Relaxed structures from a DFT study of RhCl(CO)2 adsorbed on Rh(111) precovered with 7.9 CO per nm²

They can include metastable forms and reference structures, such as a clean host or a free molecule. Learned potentials proposed many of the starting structures, and made any amorphous part.

A slab (C10ClO10Rh65), relaxed in rev-vdW-DF2 with the first 32 atoms held:
86
Lattice="10.7803 0 0 -5.3901 9.336 0 0 0 27.5" pbc="T T F"
Rh 0 1.556 6
Rh 2.695 1.556 6
Rh 5.39 1.556 6
Rh 8.085 1.556 6
Rh -1.347 3.89 6
Rh 1.347 3.89 6
Rh 4.043 3.89 6
Rh 6.738 3.89 6
Rh -2.695 6.224 6
Rh 0 6.224 6
Rh 2.695 6.224 6
Rh 5.39 6.224 6
Rh -4.043 8.558 6
Rh -1.348 8.558 6
Rh 1.348 8.558 6
Rh 4.043 8.558 6
Rh 1.347 0.778 8.2
Rh 4.043 0.778 8.2
Rh 6.738 0.778 8.2
Rh 9.433 0.778 8.2
Rh 0 3.112 8.2
Rh 2.695 3.112 8.2
Rh 5.39 3.112 8.2
Rh 8.085 3.112 8.2
Rh -1.347 5.446 8.2
Rh 1.347 5.446 8.2
Rh 4.043 5.446 8.2
Rh 6.738 5.446 8.2
Rh -2.695 7.78 8.2
Rh 0 7.78 8.2
Rh 2.695 7.78 8.2
Rh 5.39 7.78 8.2
Rh 0.002 4.65 10.347
Rh -1.356 7.011 10.345
Rh 2.685 0.015 10.384
Rh 5.383 0.001 10.353
Rh 1.35 2.338 10.356
Rh 4.042 2.339 10.37
Rh 6.734 2.339 10.362
Rh 9.429 2.334 10.366
Rh 2.715 4.668 10.381
Rh 5.384 4.674 10.373
Rh 8.08 4.671 10.364
Rh -4.041 6.999 10.399
Rh 1.355 7.006 10.366
Rh 4.043 7.008 10.367
Rh 2.672 9.329 10.417
Rh 5.393 9.329 10.379
Rh -1.356 3.944 12.515
Rh 0.015 6.234 12.533
Rh -1.352 8.552 12.51
Rh 5.393 1.526 12.573
Rh 0.007 1.581 12.622
Rh 1.338 3.926 12.646
Rh -2.661 6.224 12.573
Rh 5.389 6.236 12.623
Rh 2.692 1.572 12.652
Rh 8.099 1.589 12.708
Rh 4.082 3.882 12.678
Rh 6.769 3.898 12.667
Rh 2.683 6.245 12.659
Rh -3.994 8.539 12.669
Rh 4.034 8.588 12.651
Rh 1.277 8.607 12.766
C 4.106 2.198 14.017
C 1.359 5.422 14.047
C 9.553 0.779 14.101
C 1.196 2.445 14.078
C 5.449 4.763 14.06
C 3.736 7.197 14.118
C 7.542 2.818 14.2
C -4.039 8.504 14.519
Rh -0.417 7.585 14.75
C 1.123 8.826 14.802
Cl -2.142 5.898 14.869
O 4.193 2.134 15.195
O 5.43 4.821 15.236
O 1.216 5.521 15.227
O 9.621 0.798 15.273
O 1.247 2.416 15.252
O 3.815 7.162 15.288
O 7.594 2.885 15.364
O 7.083 0.07 15.642
O -4.091 8.491 15.666
C -1.085 8.521 16.256
O -1.477 9.091 17.166

A slab (C10ClO10Rh65), relaxed in rev-vdW-DF2 with the first 32 atoms held:
86
Lattice="10.7803 0 0 -5.3901 9.336 0 0 0 27.5" pbc="T T F"
Rh 0 1.556 6
Rh 2.695 1.556 6
Rh 5.39 1.556 6
Rh 8.085 1.556 6
Rh -1.347 3.89 6
Rh 1.347 3.89 6
Rh 4.043 3.89 6
Rh 6.738 3.89 6
Rh -2.695 6.224 6
Rh 0 6.224 6
Rh 2.695 6.224 6
Rh 5.39 6.224 6
Rh -4.043 8.558 6
Rh -1.348 8.558 6
Rh 1.348 8.558 6
Rh 4.043 8.558 6
Rh 1.347 0.778 8.2
Rh 4.043 0.778 8.2
Rh 6.738 0.778 8.2
Rh 9.433 0.778 8.2
Rh 0 3.112 8.2
Rh 2.695 3.112 8.2
Rh 5.39 3.112 8.2
Rh 8.085 3.112 8.2
Rh -1.347 5.446 8.2
Rh 1.347 5.446 8.2
Rh 4.043 5.446 8.2
Rh 6.738 5.446 8.2
Rh -2.695 7.78 8.2
Rh 0 7.78 8.2
Rh 2.695 7.78 8.2
Rh 5.39 7.78 8.2
Rh -1.343 7.002 10.343
Rh 2.695 0.003 10.362
Rh 5.399 0.008 10.358
Rh 1.34 2.347 10.37
Rh 4.037 2.349 10.361
Rh 6.736 2.345 10.36
Rh 9.421 2.349 10.377
Rh 0.006 4.659 10.362
Rh 2.697 4.671 10.388
Rh 5.379 4.677 10.394
Rh 8.068 4.665 10.375
Rh -4.038 6.993 10.379
Rh 1.351 6.995 10.385
Rh 4.043 7.004 10.404
Rh 2.69 9.328 10.392
Rh 5.383 9.335 10.372
Rh -2.685 6.255 12.539
Rh 0.016 6.266 12.488
Rh -1.349 8.555 12.505
Rh 2.687 1.543 12.632
Rh 0.012 1.556 12.637
Rh 5.376 1.563 12.576
Rh 8.079 1.567 12.568
Rh -1.348 3.922 12.631
Rh 4.031 3.898 12.588
Rh -4.016 8.584 12.577
Rh 1.346 3.93 12.657
Rh 6.727 3.89 12.663
Rh 2.695 6.235 12.705
Rh 5.419 6.247 12.681
Rh 1.309 8.626 12.721
Rh 4.022 8.571 12.674
C -1.338 2.317 13.988
C 4.022 2.291 13.989
C 1.455 0.689 14.059
C 6.693 3.685 14.502
C 1.243 3.778 14.497
C 2.746 6.174 14.543
C 5.852 6.471 14.466
C 4.064 8.742 14.513
Cl -1.581 5.589 14.662
Rh -0.317 7.677 14.732
C 0.981 9.131 14.691
O 1.437 0.619 15.238
O 9.369 2.35 15.169
O 4.076 2.354 15.173
O 6.842 0.606 15.405
O 6.677 3.59 15.646
O 1.181 3.673 15.64
O 6.115 6.597 15.582
O 2.792 6.144 15.695
O 4.108 8.831 15.657
C -1.195 8.451 16.216
O -1.72 8.952 17.101

A slab (C10ClO10Rh65), relaxed in rev-vdW-DF2 with the first 32 atoms held:
86
Lattice="10.7803 0 0 -5.3901 9.336 0 0 0 27.5" pbc="T T F"
Rh 0 1.556 6
Rh 2.695 1.556 6
Rh 5.39 1.556 6
Rh 8.085 1.556 6
Rh -1.347 3.89 6
Rh 1.347 3.89 6
Rh 4.043 3.89 6
Rh 6.738 3.89 6
Rh -2.695 6.224 6
Rh 0 6.224 6
Rh 2.695 6.224 6
Rh 5.39 6.224 6
Rh -4.043 8.558 6
Rh -1.348 8.558 6
Rh 1.348 8.558 6
Rh 4.043 8.558 6
Rh 1.347 0.778 8.2
Rh 4.043 0.778 8.2
Rh 6.738 0.778 8.2
Rh 9.433 0.778 8.2
Rh 0 3.112 8.2
Rh 2.695 3.112 8.2
Rh 5.39 3.112 8.2
Rh 8.085 3.112 8.2
Rh -1.347 5.446 8.2
Rh 1.347 5.446 8.2
Rh 4.043 5.446 8.2
Rh 6.738 5.446 8.2
Rh -2.695 7.78 8.2
Rh 0 7.78 8.2
Rh 2.695 7.78 8.2
Rh 5.39 7.78 8.2
Rh 1.347 2.336 10.345
Rh -2.702 9.315 10.325
Rh 5.392 0.018 10.398
Rh 8.076 0.002 10.364
Rh 10.771 0.012 10.389
Rh 4.059 2.338 10.368
Rh 6.716 2.323 10.397
Rh 9.423 2.328 10.374
Rh 0.005 4.676 10.356
Rh 2.695 4.668 10.408
Rh 5.378 4.675 10.364
Rh 8.081 4.664 10.37
Rh -1.35 7.002 10.37
Rh 1.346 7.012 10.385
Rh 4.026 7.002 10.375
Rh 6.743 6.985 10.373
Rh 2.679 1.514 12.457
Rh 0.031 1.602 12.56
Rh -1.364 3.895 12.562
Rh 1.347 3.879 12.553
Rh 6.738 3.88 12.638
Rh -0.008 6.237 12.585
Rh 5.384 6.238 12.604
Rh -4.063 8.544 12.641
Rh -1.346 8.55 12.642
Rh 1.341 8.569 12.65
Rh 4.044 8.561 12.63
Rh 8.076 1.555 12.661
Rh 4.029 3.898 12.684
Rh -2.671 6.199 12.681
Rh 2.659 6.191 12.689
Rh 5.323 1.591 12.763
C 5.464 4.742 14.039
C -2.738 9.296 13.971
C 8.152 0.031 14.085
C 8.116 3.06 14.059
C 0.01 7.84 14.066
C 5.378 7.885 14.094
C 2.58 6.101 14.53
C -2.586 6.184 14.53
Cl 0.74 2.802 14.637
C 5.195 1.712 14.806
Rh 3.322 2.348 14.782
O 2.65 0.149 15.169
O 8.241 3.163 15.225
O 5.507 4.809 15.22
O 0.004 7.727 15.24
O 5.381 7.839 15.268
O 2.797 9.31 15.259
O 5.929 1.442 15.677
O 2.537 6.054 15.678
O -2.547 6.194 15.676
C 3.522 3.201 16.466
O 3.632 3.693 17.494

A slab (C10ClO10Rh65), relaxed in rev-vdW-DF2 with the first 32 atoms held:
86
Lattice="10.7803 0 0 -5.3901 9.336 0 0 0 27.5" pbc="T T F"
Rh 0 1.556 6
Rh 2.695 1.556 6
Rh 5.39 1.556 6
Rh 8.085 1.556 6
Rh -1.347 3.89 6
Rh 1.347 3.89 6
Rh 4.043 3.89 6
Rh 6.738 3.89 6
Rh -2.695 6.224 6
Rh 0 6.224 6
Rh 2.695 6.224 6
Rh 5.39 6.224 6
Rh -4.043 8.558 6
Rh -1.348 8.558 6
Rh 1.348 8.558 6
Rh 4.043 8.558 6
Rh 1.347 0.778 8.2
Rh 4.043 0.778 8.2
Rh 6.738 0.778 8.2
Rh 9.433 0.778 8.2
Rh 0 3.112 8.2
Rh 2.695 3.112 8.2
Rh 5.39 3.112 8.2
Rh 8.085 3.112 8.2
Rh -1.347 5.446 8.2
Rh 1.347 5.446 8.2
Rh 4.043 5.446 8.2
Rh 6.738 5.446 8.2
Rh -2.695 7.78 8.2
Rh 0 7.78 8.2
Rh 2.695 7.78 8.2
Rh 5.39 7.78 8.2
Rh 1.339 2.331 10.345
Rh 2.692 0.011 10.402
Rh 8.072 0.004 10.378
Rh 10.773 0.001 10.368
Rh 4.042 2.326 10.381
Rh 6.728 2.336 10.352
Rh 9.417 2.339 10.372
Rh -2.693 4.668 10.382
Rh -0.011 4.669 10.377
Rh 2.693 4.667 10.357
Rh 5.394 4.668 10.365
Rh -1.351 7.008 10.357
Rh 1.344 7.009 10.381
Rh 4.034 7.006 10.354
Rh 6.732 7.006 10.376
Rh 0.003 9.334 10.391
Rh 1.33 3.903 12.528
Rh 3.988 3.936 12.543
Rh 2.7 6.234 12.55
Rh -0.036 1.546 12.564
Rh 2.665 1.591 12.619
Rh 8.065 1.562 12.63
Rh 6.705 3.895 12.64
Rh -2.714 6.225 12.631
Rh -0.002 6.221 12.575
Rh 5.38 6.217 12.603
Rh 4.03 8.559 12.582
Rh 5.367 1.579 12.657
Rh -1.317 3.894 12.68
Rh 1.369 8.514 12.698
Rh -4.082 8.573 12.677
Rh -1.358 8.573 12.651
C 9.413 0.778 14.009
C -1.348 6.983 14.016
C 4.276 0.652 14.111
C 6.69 2.373 14.075
C 6.735 5.425 14.057
C -1.257 3.885 14.522
C 1.447 8.419 14.536
C -4.03 8.611 14.522
Cl 1.822 2.596 14.706
Rh 2.789 4.769 14.841
O 9.493 0.771 15.19
O 6.699 5.461 15.237
C 3.801 6.267 15.242
O -1.244 6.913 15.194
O 4.194 0.691 15.283
O 6.731 2.361 15.254
O -1.222 3.873 15.672
O 1.485 8.372 15.685
O -3.951 8.653 15.667
O 4.331 7.151 15.758
C 1.723 5.173 16.361
O 1.071 5.451 17.258

A slab (C10ClO10Rh65), relaxed in rev-vdW-DF2 with the first 32 atoms held:
86
Lattice="10.7803 0 0 -5.3901 9.336 0 0 0 27.5" pbc="T T F"
Rh 0 1.556 6
Rh 2.695 1.556 6
Rh 5.39 1.556 6
Rh 8.085 1.556 6
Rh -1.347 3.89 6
Rh 1.347 3.89 6
Rh 4.043 3.89 6
Rh 6.738 3.89 6
Rh -2.695 6.224 6
Rh 0 6.224 6
Rh 2.695 6.224 6
Rh 5.39 6.224 6
Rh -4.043 8.558 6
Rh -1.348 8.558 6
Rh 1.348 8.558 6
Rh 4.043 8.558 6
Rh 1.347 0.778 8.2
Rh 4.043 0.778 8.2
Rh 6.738 0.778 8.2
Rh 9.433 0.778 8.2
Rh 0 3.112 8.2
Rh 2.695 3.112 8.2
Rh 5.39 3.112 8.2
Rh 8.085 3.112 8.2
Rh -1.347 5.446 8.2
Rh 1.347 5.446 8.2
Rh 4.043 5.446 8.2
Rh 6.738 5.446 8.2
Rh -2.695 7.78 8.2
Rh 0 7.78 8.2
Rh 2.695 7.78 8.2
Rh 5.39 7.78 8.2
Rh 4.047 2.341 10.35
Rh 1.332 2.351 10.336
Rh -2.693 9.318 10.317
Rh 5.397 0.013 10.395
Rh 8.076 0.013 10.363
Rh 10.771 0.003 10.374
Rh -1.34 2.326 10.407
Rh 6.723 2.324 10.409
Rh -0.003 4.675 10.361
Rh 2.7 4.68 10.388
Rh 5.383 4.663 10.371
Rh 8.08 4.673 10.384
Rh -1.347 7.002 10.372
Rh 1.357 7.008 10.389
Rh 4.032 7.002 10.373
Rh 6.737 6.994 10.364
Rh 2.667 1.532 12.389
Rh 0.087 1.556 12.595
Rh -1.344 3.887 12.639
Rh 1.357 3.89 12.588
Rh 6.744 3.88 12.639
Rh -0.001 6.245 12.63
Rh 5.393 6.232 12.621
Rh -4.04 8.549 12.57
Rh -1.347 8.567 12.583
Rh 1.346 8.578 12.649
Rh 4.054 8.566 12.62
Rh 8.085 1.566 12.665
Rh 4.035 3.877 12.661
Rh 2.698 6.199 12.673
Rh -2.696 6.26 12.685
Rh 5.291 1.575 12.81
C -0.026 4.71 14.027
C 5.475 4.716 14.044
C 5.378 7.819 14.043
C 8.158 0.029 14.077
C 8.186 3.071 14.109
C 0.018 7.838 14.054
C 2.705 6.173 14.522
C -2.68 6.357 14.534
Rh 3.27 2.155 14.716
C 5.166 1.633 14.867
Cl 0.879 1.658 14.857
O 0.075 4.686 15.203
O 5.475 4.738 15.227
O -0.069 7.856 15.23
O 5.467 7.856 15.217
O 8.182 3.126 15.282
O 2.814 9.31 15.252
O 5.912 1.406 15.738
O 2.716 6.174 15.669
O -2.664 6.393 15.68
C 3.345 3.053 16.396
O 3.378 3.61 17.395

A slab (C10ClO10Rh65), relaxed in rev-vdW-DF2 with the first 32 atoms held:
86
Lattice="10.7803 0 0 -5.3901 9.336 0 0 0 27.5" pbc="T T F"
Rh 0 1.556 6
Rh 2.695 1.556 6
Rh 5.39 1.556 6
Rh 8.085 1.556 6
Rh -1.347 3.89 6
Rh 1.347 3.89 6
Rh 4.043 3.89 6
Rh 6.738 3.89 6
Rh -2.695 6.224 6
Rh 0 6.224 6
Rh 2.695 6.224 6
Rh 5.39 6.224 6
Rh -4.043 8.558 6
Rh -1.348 8.558 6
Rh 1.348 8.558 6
Rh 4.043 8.558 6
Rh 1.347 0.778 8.2
Rh 4.043 0.778 8.2
Rh 6.738 0.778 8.2
Rh 9.433 0.778 8.2
Rh 0 3.112 8.2
Rh 2.695 3.112 8.2
Rh 5.39 3.112 8.2
Rh 8.085 3.112 8.2
Rh -1.347 5.446 8.2
Rh 1.347 5.446 8.2
Rh 4.043 5.446 8.2
Rh 6.738 5.446 8.2
Rh -2.695 7.78 8.2
Rh 0 7.78 8.2
Rh 2.695 7.78 8.2
Rh 5.39 7.78 8.2
Rh 2.689 0.01 10.364
Rh 5.387 0.006 10.374
Rh 8.078 0.008 10.364
Rh 10.774 0.006 10.374
Rh -1.345 2.333 10.364
Rh 1.346 2.33 10.369
Rh 4.043 2.332 10.37
Rh 6.734 2.331 10.364
Rh -0.002 4.671 10.377
Rh 2.689 4.673 10.365
Rh 5.383 4.671 10.377
Rh 8.079 4.675 10.361
Rh -1.345 7.001 10.363
Rh 1.344 7 10.362
Rh 4.045 7.002 10.363
Rh 6.735 6.999 10.363
Rh 2.687 1.522 12.608
Rh 8.076 1.526 12.578
Rh -0.012 1.604 12.572
Rh 5.38 1.604 12.574
Rh -2.703 6.192 12.574
Rh 2.686 6.201 12.566
Rh -0.009 6.271 12.572
Rh 5.378 6.271 12.573
Rh -1.354 3.89 12.655
Rh 1.341 3.887 12.674
Rh 4.034 3.89 12.676
Rh 6.729 3.889 12.651
Rh -4.056 8.551 12.652
Rh -1.351 8.553 12.653
Rh 1.338 8.556 12.665
Rh 4.035 8.56 12.668
C -2.698 4.7 14.046
C -2.703 9.322 14.007
C 8.078 0.03 14.061
C -0.009 3.104 14.082
C 5.397 3.107 14.082
C 2.689 4.72 14.057
C -0.005 7.764 14.079
C 5.379 7.765 14.074
O 2.702 0.027 15.21
O 8.077 0.158 15.233
O -2.697 4.822 15.219
O 2.688 4.915 15.219
O 5.388 7.649 15.248
O -0.045 2.979 15.251
O 5.428 2.988 15.252
O -0.025 7.649 15.252
Cl 2.701 2.424 17.107
Rh 2.401 0.163 17.302
C -3.18 7.638 17.506
O -3.296 6.512 17.689
C 2.135 0.395 19.089
O 1.964 0.557 20.211
